Relaxed surfaces of Zr8C2N3 (C2/m)

Miller indices refer to the conventional cell with roughly a = 10.8 Å, b = 6.6 Å, c = 5.7 Å, beta = 91.4°. A slab's termination, or an adsorbate's site, needn't be the most stable one. Unless it was free, the lattice is the bulk crystal's, which may come from another functional.

A (310) slab (6 C, 9 N and 24 Zr atoms), relaxed in RPBE:
39
Lattice="5.6697 0 0 0.1222 11.3008 0 0 0 25.3213" pbc="T T F"
Zr 1.154 0.918 7.772
Zr 3.89 10.804 8.502
N 2.912 1.56 8.757
Zr 1.094 9.309 9.118
Zr 1.875 3.588 9.189
N 0.177 11.288 9.399
Zr 4.833 2.1 9.934
Zr 3.851 7.813 9.955
C 5.675 4.21 10.106
N 2.982 9.846 10.28
Zr 1.878 0.64 10.68
Zr 1.059 6.227 10.776
C 0.124 8.302 10.877
Zr 4.927 10.483 11.444
Zr 3.917 4.865 11.527
N 2.965 6.926 11.849
C 0.061 1.303 11.915
Zr 1.985 8.982 12.156
Zr 1.029 3.381 12.307
N 0.122 5.489 12.661
Zr 4.885 7.597 13.014
Zr 3.929 1.996 13.166
C 0.183 9.675 13.406
N 2.95 4.052 13.473
Zr 1.997 6.113 13.794
Zr 0.987 0.495 13.877
C 0.12 2.676 14.444
Zr 4.855 4.751 14.546
Zr 4.036 10.338 14.641
N 2.932 1.132 15.041
C 0.239 6.768 15.215
Zr 2.063 3.165 15.366
Zr 1.081 8.878 15.387
N 0.19 10.991 15.923
Zr 4.039 7.39 16.132
Zr 4.82 1.669 16.204
N 3.003 9.418 16.564
Zr 2.024 0.174 16.819
Zr 4.76 10.06 17.549

A (310) slab with H added as an adsorbate (12 C, 1 H, 18 N and 48 Zr atoms), relaxed in RPBE with the first 40 atoms held:
79
Lattice="-11.3394 0 0 5.5475 -11.3008 0 0 0 25.3213" pbc="T T F"
Zr -4.638 -10.383 6.522
Zr 1.032 -10.383 6.522
Zr -7.572 -0.497 7.252
Zr -1.902 -0.497 7.252
N -2.88 -9.741 7.507
N 2.789 -9.741 7.507
Zr -3.917 -7.713 7.939
Zr 1.753 -7.713 7.939
Zr -4.698 -1.992 7.868
Zr 0.972 -1.992 7.868
N -11.285 -0.013 8.149
N -5.615 -0.013 8.149
Zr -6.629 -9.201 8.684
Zr -0.959 -9.201 8.684
Zr -7.611 -3.487 8.705
Zr -1.941 -3.487 8.705
C -5.787 -7.091 8.856
C -0.117 -7.091 8.856
N -8.48 -1.455 9.03
N -2.81 -1.455 9.03
Zr -3.914 -10.661 9.43
Zr 1.756 -10.661 9.43
Zr -4.733 -5.074 9.526
Zr 0.937 -5.074 9.526
C -5.668 -2.999 9.627
C 0.002 -2.999 9.627
Zr -6.535 -0.818 10.194
Zr -0.865 -0.818 10.194
Zr -7.544 -6.436 10.277
Zr -1.875 -6.436 10.277
N -8.497 -4.374 10.599
N -2.827 -4.374 10.599
C -5.731 -9.998 10.665
C -0.061 -9.998 10.665
Zr -9.476 -2.318 10.906
Zr -3.807 -2.318 10.906
Zr -4.763 -7.92 11.057
Zr 0.907 -7.92 11.057
N -5.67 -5.812 11.411
N 0 -5.812 11.411
Zr -6.574 -3.703 11.764
Zr -0.906 -3.703 11.765
Zr -1.862 -9.308 11.913
Zr 3.805 -9.301 11.917
N -2.841 -7.249 12.221
N 2.835 -7.241 12.215
C -5.608 -1.627 12.157
C 0.059 -1.626 12.158
Zr -3.796 -5.186 12.545
Zr 1.874 -5.192 12.545
Zr -4.8 -10.806 12.626
Zr 0.872 -10.814 12.613
C -5.665 -8.625 13.191
C -0.002 -8.624 13.176
Zr -6.607 -6.554 13.299
Zr -0.938 -6.55 13.292
Zr -7.423 -0.958 13.389
Zr -1.755 -0.964 13.397
N -2.867 -10.167 13.791
N 2.816 -10.163 13.796
C -5.553 -4.53 13.962
C 0.114 -4.531 13.968
Zr 1.93 -8.153 14.124
Zr -3.719 -8.134 14.115
Zr -4.705 -2.421 14.142
Zr 0.962 -2.422 14.135
N -5.6 -0.31 14.678
N 0.078 -0.315 14.678
Zr -0.948 -9.628 14.94
Zr 4.717 -9.636 14.946
Zr -7.424 -3.909 14.877
Zr -1.754 -3.918 14.883
N -8.467 -1.885 15.318
N -2.774 -1.893 15.335
Zr -3.753 -11.117 15.569
Zr 1.902 -11.121 15.557
H 0.994 -9.181 15.811
Zr -6.712 -1.254 16.3
Zr -1.034 -1.233 16.31

A (310) slab with H added as an adsorbate (12 C, 1 H, 18 N and 48 Zr atoms), relaxed in RPBE with the first 40 atoms held:
79
Lattice="-11.3394 0 0 5.5475 -11.3008 0 0 0 25.3213" pbc="T T F"
Zr -4.638 -10.383 6.522
Zr 1.032 -10.383 6.522
Zr -7.572 -0.497 7.252
Zr -1.902 -0.497 7.252
N -2.88 -9.741 7.507
N 2.789 -9.741 7.507
Zr -3.917 -7.713 7.939
Zr 1.753 -7.713 7.939
Zr -4.698 -1.992 7.868
Zr 0.972 -1.992 7.868
N -11.285 -0.013 8.149
N -5.615 -0.013 8.149
Zr -6.629 -9.201 8.684
Zr -0.959 -9.201 8.684
Zr -7.611 -3.487 8.705
Zr -1.941 -3.487 8.705
C -5.787 -7.091 8.856
C -0.117 -7.091 8.856
N -8.48 -1.455 9.03
N -2.81 -1.455 9.03
Zr -3.914 -10.661 9.43
Zr 1.756 -10.661 9.43
Zr -4.733 -5.074 9.526
Zr 0.937 -5.074 9.526
C -5.668 -2.999 9.627
C 0.002 -2.999 9.627
Zr -6.535 -0.818 10.194
Zr -0.865 -0.818 10.194
Zr -7.544 -6.436 10.277
Zr -1.875 -6.436 10.277
N -8.497 -4.374 10.599
N -2.827 -4.374 10.599
C -5.731 -9.998 10.665
C -0.061 -9.998 10.665
Zr -9.476 -2.318 10.906
Zr -3.807 -2.318 10.906
Zr -4.763 -7.92 11.057
Zr 0.907 -7.92 11.057
N -5.67 -5.812 11.411
N 0 -5.812 11.411
Zr -6.577 -3.702 11.763
Zr -0.907 -3.704 11.764
Zr -1.857 -9.3 11.91
Zr 3.808 -9.307 11.908
N -2.844 -7.252 12.229
N 2.826 -7.251 12.223
C -5.612 -1.625 12.156
C 0.063 -1.623 12.155
Zr -3.795 -5.191 12.544
Zr 1.871 -5.188 12.544
Zr -4.792 -10.81 12.637
Zr 0.869 -10.81 12.631
C -5.665 -8.629 13.184
C -0.005 -8.63 13.204
Zr -6.606 -6.552 13.292
Zr -0.936 -6.547 13.301
Zr -7.434 -0.953 13.398
Zr -1.752 -0.971 13.396
N -2.854 -10.163 13.798
N 2.813 -10.172 13.79
C -5.551 -4.534 13.958
C 0.111 -4.529 13.961
Zr -3.729 -8.148 14.117
Zr 1.942 -8.134 14.111
Zr -4.707 -2.426 14.136
Zr 0.97 -2.437 14.124
N 0.076 -0.29 14.649
N -5.601 -0.317 14.677
Zr 4.676 -9.611 14.93
Zr -7.416 -3.919 14.884
Zr -1.754 -3.874 14.904
Zr -0.99 -9.656 14.954
N -8.437 -1.898 15.293
N -2.791 -1.891 15.312
Zr 1.927 -11.157 15.576
Zr -3.804 -11.202 15.663
Zr -6.687 -1.253 16.304
Zr -0.91 -1.191 16.307
H -10.496 -0.525 17.282

A (310) slab with S added as an adsorbate (12 C, 18 N, 1 S and 48 Zr atoms), relaxed in RPBE with the first 40 atoms held:
79
Lattice="-11.3394 0 0 5.5475 -11.3008 0 0 0 25.3213" pbc="T T F"
Zr -4.638 -10.383 6.522
Zr 1.032 -10.383 6.522
Zr -7.572 -0.497 7.252
Zr -1.902 -0.497 7.252
N -2.88 -9.741 7.507
N 2.789 -9.741 7.507
Zr -3.917 -7.713 7.939
Zr 1.753 -7.713 7.939
Zr -4.698 -1.992 7.868
Zr 0.972 -1.992 7.868
N -11.285 -0.013 8.149
N -5.615 -0.013 8.149
Zr -6.629 -9.201 8.684
Zr -0.959 -9.201 8.684
Zr -7.611 -3.487 8.705
Zr -1.941 -3.487 8.705
C -5.787 -7.091 8.856
C -0.117 -7.091 8.856
N -8.48 -1.455 9.03
N -2.81 -1.455 9.03
Zr -3.914 -10.661 9.43
Zr 1.756 -10.661 9.43
Zr -4.733 -5.074 9.526
Zr 0.937 -5.074 9.526
C -5.668 -2.999 9.627
C 0.002 -2.999 9.627
Zr -6.535 -0.818 10.194
Zr -0.865 -0.818 10.194
Zr -7.544 -6.436 10.277
Zr -1.875 -6.436 10.277
N -8.497 -4.374 10.599
N -2.827 -4.374 10.599
C -5.731 -9.998 10.665
C -0.061 -9.998 10.665
Zr -9.476 -2.318 10.906
Zr -3.807 -2.318 10.906
Zr -4.763 -7.92 11.057
Zr 0.907 -7.92 11.057
N -5.67 -5.812 11.411
N 0 -5.812 11.411
Zr -6.574 -3.704 11.763
Zr -0.906 -3.705 11.763
Zr -1.861 -9.311 11.916
Zr 3.801 -9.302 11.919
N -2.841 -7.25 12.22
N 2.844 -7.235 12.206
C -5.609 -1.626 12.166
C 0.056 -1.63 12.153
Zr -3.796 -5.184 12.546
Zr 1.875 -5.194 12.541
Zr -4.802 -10.809 12.622
Zr 0.868 -10.803 12.637
C -5.668 -8.629 13.187
C 0.005 -8.63 13.185
Zr -6.606 -6.558 13.293
Zr -0.941 -6.551 13.282
Zr -1.753 -0.969 13.394
Zr -7.423 -0.949 13.387
N -2.874 -10.161 13.791
N 2.806 -10.16 13.818
C -5.557 -4.527 13.963
C 0.112 -4.537 13.962
Zr -3.72 -8.136 14.112
Zr -4.709 -2.423 14.148
Zr 0.965 -2.428 14.128
Zr 1.929 -8.128 14.156
N -5.597 -0.289 14.699
N 0.069 -0.322 14.667
Zr -6.602 -9.636 14.944
Zr -7.432 -3.929 14.879
Zr -1.756 -3.923 14.87
Zr -0.928 -9.585 14.98
N -8.479 -1.903 15.314
N -2.756 -1.902 15.334
Zr -3.756 -11.115 15.554
Zr 1.917 -11.113 15.575
Zr -6.743 -1.282 16.281
Zr -1.017 -1.238 16.304
S 1.062 -8.86 16.538

A (310) slab with S added as an adsorbate (12 C, 18 N, 1 S and 48 Zr atoms), relaxed in RPBE with the first 40 atoms held:
79
Lattice="-11.3394 0 0 5.5475 -11.3008 0 0 0 25.3213" pbc="T T F"
Zr -4.638 -10.383 6.522
Zr 1.032 -10.383 6.522
Zr -7.572 -0.497 7.252
Zr -1.902 -0.497 7.252
N -2.88 -9.741 7.507
N 2.789 -9.741 7.507
Zr -3.917 -7.713 7.939
Zr 1.753 -7.713 7.939
Zr -4.698 -1.992 7.868
Zr 0.972 -1.992 7.868
N -11.285 -0.013 8.149
N -5.615 -0.013 8.149
Zr -6.629 -9.201 8.684
Zr -0.959 -9.201 8.684
Zr -7.611 -3.487 8.705
Zr -1.941 -3.487 8.705
C -5.787 -7.091 8.856
C -0.117 -7.091 8.856
N -8.48 -1.455 9.03
N -2.81 -1.455 9.03
Zr -3.914 -10.661 9.43
Zr 1.756 -10.661 9.43
Zr -4.733 -5.074 9.526
Zr 0.937 -5.074 9.526
C -5.668 -2.999 9.627
C 0.002 -2.999 9.627
Zr -6.535 -0.818 10.194
Zr -0.865 -0.818 10.194
Zr -7.544 -6.436 10.277
Zr -1.875 -6.436 10.277
N -8.497 -4.374 10.599
N -2.827 -4.374 10.599
C -5.731 -9.998 10.665
C -0.061 -9.998 10.665
Zr -9.476 -2.318 10.906
Zr -3.807 -2.318 10.906
Zr -4.763 -7.92 11.057
Zr 0.907 -7.92 11.057
N -5.67 -5.812 11.411
N 0 -5.812 11.411
Zr -6.577 -3.714 11.767
Zr -0.907 -3.699 11.766
Zr -1.864 -9.312 11.909
Zr 3.804 -9.299 11.93
N -2.84 -7.256 12.22
N 2.827 -7.241 12.247
C -5.612 -1.633 12.167
C 0.063 -1.625 12.163
Zr -3.802 -5.193 12.549
Zr 1.866 -5.172 12.511
Zr -4.809 -10.804 12.641
Zr 0.863 -10.806 12.631
C -5.664 -8.627 13.185
C -0.027 -8.631 13.187
Zr -6.604 -6.562 13.317
Zr -0.934 -6.553 13.291
Zr -7.431 -0.977 13.404
Zr -1.731 -0.94 13.406
N -2.857 -10.177 13.784
N 2.822 -10.138 13.816
C -5.552 -4.512 13.944
C 0.139 -4.543 13.976
Zr -3.71 -8.14 14.114
Zr -4.7 -2.428 14.137
Zr 0.98 -2.438 14.14
Zr 1.93 -8.128 14.152
N -5.605 -0.327 14.689
N 0.071 -0.303 14.692
Zr -0.977 -9.642 14.947
Zr -7.407 -4.02 14.94
Zr -1.743 -3.914 14.882
Zr -6.629 -9.509 14.998
N -8.427 -1.923 15.324
N -2.775 -1.886 15.329
Zr -3.769 -11.125 15.56
Zr 1.903 -11.138 15.553
S -7.568 -6.97 15.717
Zr -6.705 -1.266 16.312
Zr -1.024 -1.212 16.297

A (310) slab with H added as an adsorbate (6 C, 1 H, 9 N and 24 Zr atoms), relaxed in RPBE with the first 26 atoms held:
40
Lattice="5.6697 0 0 0.1222 11.3008 0 0 0 25.3213" pbc="T T F"
Zr 1.154 0.918 6.522
Zr 3.89 10.804 7.252
N 2.912 1.56 7.507
Zr 1.875 3.588 7.939
Zr 1.094 9.309 7.868
N 0.177 11.288 8.149
Zr 4.833 2.1 8.684
Zr 3.851 7.813 8.705
C 5.675 4.21 8.856
N 2.982 9.846 9.03
Zr 1.878 0.64 9.43
Zr 1.059 6.227 9.526
C 0.124 8.302 9.627
Zr 4.927 10.483 10.194
Zr 3.917 4.865 10.277
N 2.965 6.926 10.599
C 0.061 1.303 10.665
Zr 1.985 8.982 10.906
Zr 1.029 3.381 11.057
N 0.122 5.489 11.411
Zr 4.885 7.597 11.764
Zr 3.929 1.996 11.916
N 2.95 4.052 12.223
C 0.183 9.675 12.156
Zr 1.997 6.113 12.544
Zr 0.987 0.495 12.627
C 0.121 2.68 13.18
Zr 4.849 4.748 13.296
Zr 4.036 10.344 13.397
N 2.924 1.139 13.795
C 0.236 6.773 13.965
Zr 2.058 3.151 14.127
Zr 1.085 8.885 14.14
N 0.194 10.99 14.684
Zr 4.85 1.674 14.939
Zr 4.036 7.389 14.874
N 3.009 9.411 15.337
Zr 2.028 0.191 15.566
H 1.112 2.124 15.815
Zr 4.745 10.057 16.312

A (310) slab with H added as an adsorbate (6 C, 1 H, 9 N and 24 Zr atoms), relaxed in RPBE with the first 26 atoms held:
40
Lattice="5.6697 0 0 0.1222 11.3008 0 0 0 25.3213" pbc="T T F"
Zr 1.154 0.918 6.522
Zr 3.89 10.804 7.252
N 2.912 1.56 7.507
Zr 1.875 3.588 7.939
Zr 1.094 9.309 7.868
N 0.177 11.288 8.149
Zr 4.833 2.1 8.684
Zr 3.851 7.813 8.705
C 5.675 4.21 8.856
N 2.982 9.846 9.03
Zr 1.878 0.64 9.43
Zr 1.059 6.227 9.526
C 0.124 8.302 9.627
Zr 4.927 10.483 10.194
Zr 3.917 4.865 10.277
N 2.965 6.926 10.599
C 0.061 1.303 10.665
Zr 1.985 8.982 10.906
Zr 1.029 3.381 11.057
N 0.122 5.489 11.411
Zr 4.885 7.597 11.764
Zr 3.929 1.996 11.916
N 2.95 4.052 12.223
C 0.183 9.675 12.156
Zr 1.997 6.113 12.544
Zr 0.987 0.495 12.627
C 0.118 2.671 13.198
Zr 4.856 4.754 13.299
Zr 4.03 10.34 13.403
N 2.931 1.132 13.797
C 0.236 6.767 13.96
Zr 2.061 3.159 14.111
Zr 1.089 8.863 14.121
N 0.195 11.007 14.657
Zr 4.773 1.673 14.933
Zr 4.04 7.421 14.901
N 3.016 9.395 15.289
Zr 2.009 0.072 15.666
Zr 4.891 10.101 16.312
H 0.97 10.77 17.283

A (310) slab with OH added as an adsorbate (6 C, 1 H, 9 N, 1 O and 24 Zr atoms), relaxed in RPBE with the first 26 atoms held:
41
Lattice="5.6697 0 0 0.1222 11.3008 0 0 0 25.3213" pbc="T T F"
Zr 1.154 0.918 6.522
Zr 3.89 10.804 7.252
N 2.912 1.56 7.507
Zr 1.875 3.588 7.939
Zr 1.094 9.309 7.868
N 0.177 11.288 8.149
Zr 4.833 2.1 8.684
Zr 3.851 7.813 8.705
C 5.675 4.21 8.856
N 2.982 9.846 9.03
Zr 1.878 0.64 9.43
Zr 1.059 6.227 9.526
C 0.124 8.302 9.627
Zr 4.927 10.483 10.194
Zr 3.917 4.865 10.277
N 2.965 6.926 10.599
C 0.061 1.303 10.665
Zr 1.985 8.982 10.906
Zr 1.029 3.381 11.057
N 0.122 5.489 11.411
Zr 4.885 7.597 11.764
Zr 3.929 1.996 11.916
N 2.95 4.052 12.223
C 0.183 9.675 12.156
Zr 1.997 6.113 12.544
Zr 0.987 0.495 12.627
C 0.117 2.67 13.193
Zr 4.856 4.754 13.298
Zr 4.026 10.334 13.398
N 2.924 1.121 13.797
C 0.24 6.765 13.96
Zr 2.057 3.154 14.114
Zr 1.095 8.866 14.116
N 0.193 11.012 14.66
Zr 4.761 1.684 14.921
Zr 4.041 7.419 14.896
N 3.023 9.412 15.295
Zr 2.013 0.089 15.69
Zr 4.902 10.098 16.308
O 0.908 10.909 17.512
H 0.727 0.242 18.243

A (310) slab with OH added as an adsorbate (6 C, 1 H, 9 N, 1 O and 24 Zr atoms), relaxed in RPBE with the first 26 atoms held:
41
Lattice="5.6697 0 0 0.1222 11.3008 0 0 0 25.3213" pbc="T T F"
Zr 1.154 0.918 6.522
Zr 3.89 10.804 7.252
N 2.912 1.56 7.507
Zr 1.875 3.588 7.939
Zr 1.094 9.309 7.868
N 0.177 11.288 8.149
Zr 4.833 2.1 8.684
Zr 3.851 7.813 8.705
C 5.675 4.21 8.856
N 2.982 9.846 9.03
Zr 1.878 0.64 9.43
Zr 1.059 6.227 9.526
C 0.124 8.302 9.627
Zr 4.927 10.483 10.194
Zr 3.917 4.865 10.277
N 2.965 6.926 10.599
C 0.061 1.303 10.665
Zr 1.985 8.982 10.906
Zr 1.029 3.381 11.057
N 0.122 5.489 11.411
Zr 4.885 7.597 11.764
Zr 3.929 1.996 11.916
N 2.95 4.052 12.223
C 0.183 9.675 12.156
Zr 1.997 6.113 12.544
Zr 0.987 0.495 12.627
C 0.129 2.675 13.178
Zr 4.843 4.748 13.29
Zr 4.039 10.346 13.388
N 2.925 1.151 13.819
C 0.223 6.769 13.959
Zr 2.071 3.159 14.131
Zr 1.081 8.878 14.134
N 0.194 10.987 14.695
Zr 4.882 1.693 14.936
Zr 4.017 7.388 14.87
N 2.998 9.41 15.319
Zr 2.044 0.167 15.57
O 1.097 2.308 16.082
Zr 4.736 10.04 16.31
H 1.171 2.7 16.963
